Relaxed structures from a DFT study of one Ir atom on free-standing monolayer 1H-MoS2 with one S vacancy in the upper face, at 4% biaxial tension

They can include metastable forms and reference structures, such as a clean host or a free molecule. Learned potentials proposed many of the starting structures, and made any amorphous part.

A slab (IrMo27S53, net moment 3 μB), relaxed in r2SCAN+rVV10:
81
Lattice="14.8468 8.5718 0 -14.8468 8.5718 0 0 0 17" pbc="T T F"
S -11.526 8.596 6.918
S 11.523 8.596 6.918
S -1.647 14.292 6.941
S 1.644 14.292 6.941
S -0.002 0 6.971
S -4.954 2.893 6.954
S -1.657 2.905 6.952
S 1.654 2.905 6.952
S 4.95 2.893 6.954
S -9.897 5.739 6.953
S -6.599 5.747 6.956
S 6.596 5.746 6.956
S 9.894 5.739 6.953
S -3.304 5.757 6.96
S -0.002 5.76 6.972
S 3.3 5.757 6.96
S -8.242 8.601 6.953
S -4.949 8.605 6.961
S -1.652 8.606 6.967
S 1.649 8.606 6.967
S 4.946 8.605 6.961
S 8.239 8.601 6.953
S -6.599 11.459 6.956
S -3.303 11.454 6.961
S -0.002 11.453 6.967
S 3.3 11.454 6.961
S 6.596 11.459 6.956
Mo -1.703 0.983 8.45
Mo 1.7 0.983 8.45
Mo -6.604 3.841 8.474
Mo 6.6 3.841 8.474
Mo -3.308 3.852 8.474
Mo -0.002 3.851 8.482
Mo 3.305 3.852 8.474
Mo -11.554 6.693 8.465
Mo -8.249 6.697 8.472
Mo -4.953 6.701 8.479
Mo -1.657 6.704 8.486
Mo 1.654 6.704 8.486
Mo 4.95 6.701 8.479
Mo 8.246 6.697 8.472
Mo 11.551 6.693 8.465
Mo -9.892 9.553 8.465
Mo -6.6 9.555 8.476
Mo -3.303 9.556 8.483
Mo -0.002 9.553 8.487
Mo 3.3 9.556 8.483
Mo 6.597 9.555 8.476
Mo 9.889 9.553 8.465
Mo -4.952 12.409 8.476
Mo -1.656 12.405 8.48
Mo 1.653 12.405 8.48
Mo 4.949 12.409 8.476
Mo -0.002 15.227 8.46
S -4.957 2.886 9.987
S -1.654 2.874 9.987
S 1.65 2.874 9.987
S 4.954 2.886 9.987
S -9.903 5.746 9.986
S -6.605 5.745 9.993
S -3.308 5.748 10
S 3.305 5.748 10
S 6.601 5.745 9.993
S 9.9 5.746 9.986
S -0.002 5.752 9.999
S -11.557 8.591 9.98
S -8.251 8.6 9.991
S -4.955 8.604 9.998
S -1.655 8.606 10.005
S 1.652 8.606 10.005
S 4.952 8.604 9.998
S 8.248 8.6 9.991
S 11.553 8.591 9.98
S -6.601 11.46 9.995
S -3.306 11.461 10
S -0.002 11.459 10
S 3.303 11.461 10
S 6.598 11.46 9.995
S -1.643 14.333 9.989
S 1.64 14.333 9.989
Ir -0.001 0.143 10.082

A slab (Mo27S53), relaxed in r2SCAN+rVV10:
80
Lattice="14.8468 8.5718 0 -14.8468 8.5718 0 0 0 17" pbc="T T F"
S -1.615 2.826 6.992
S 1.613 2.826 6.993
S -4.946 2.877 6.966
S 4.944 2.877 6.967
S -6.607 5.739 6.966
S -3.295 5.727 6.967
S -0.001 5.703 6.984
S 3.293 5.727 6.967
S 6.605 5.739 6.967
S -9.927 5.752 6.985
S 9.925 5.752 6.985
S -11.613 8.589 6.992
S -8.26 8.593 6.967
S -4.95 8.593 6.964
S -1.65 8.586 6.966
S 1.647 8.586 6.966
S 4.948 8.593 6.964
S 8.258 8.593 6.967
S 11.61 8.589 6.992
S -6.594 11.455 6.967
S -3.295 11.46 6.967
S -0.001 11.455 6.966
S 3.293 11.46 6.967
S 6.591 11.455 6.966
S -1.623 14.366 6.992
S 1.621 14.366 6.992
Mo -1.636 0.965 8.526
Mo 1.634 0.966 8.526
Mo -6.602 3.832 8.482
Mo -3.296 3.82 8.487
Mo -0.001 3.793 8.515
Mo 3.294 3.82 8.487
Mo 6.599 3.832 8.483
Mo -11.582 6.708 8.515
Mo -8.257 6.693 8.488
Mo -4.95 6.686 8.482
Mo -1.651 6.679 8.487
Mo 1.649 6.679 8.488
Mo 4.948 6.686 8.482
Mo 8.255 6.693 8.488
Mo 11.58 6.708 8.515
Mo -9.911 9.548 8.487
Mo -6.602 9.547 8.482
Mo -3.298 9.547 8.482
Mo -0.001 9.544 8.482
Mo 3.296 9.547 8.482
Mo 6.6 9.547 8.482
Mo 9.909 9.548 8.487
Mo -4.942 12.408 8.488
Mo -1.643 12.412 8.487
Mo 1.641 12.412 8.487
Mo 4.94 12.408 8.488
Mo -0.001 15.277 8.526
S -0.001 0.022 9.998
S -4.951 2.879 9.999
S -1.666 2.856 10.036
S 1.663 2.856 10.036
S 4.949 2.879 9.999
S -9.908 5.741 10.009
S -6.602 5.738 10.001
S -3.302 5.73 10.002
S -0.001 5.726 10.009
S 3.3 5.73 10.003
S 6.6 5.738 10.001
S 9.905 5.741 10.009
S -11.561 8.617 10.036
S -8.253 8.598 10.003
S -4.95 8.593 9.998
S -1.651 8.591 10.001
S 1.649 8.591 10.001
S 4.948 8.593 9.998
S 8.251 8.598 10.003
S 11.558 8.617 10.036
S -0.001 11.449 9.999
S -6.597 11.452 10.001
S -3.294 11.452 10.002
S 3.292 11.452 10.002
S 6.595 11.452 10.001
S -1.624 14.306 10.036
S 1.622 14.306 10.036
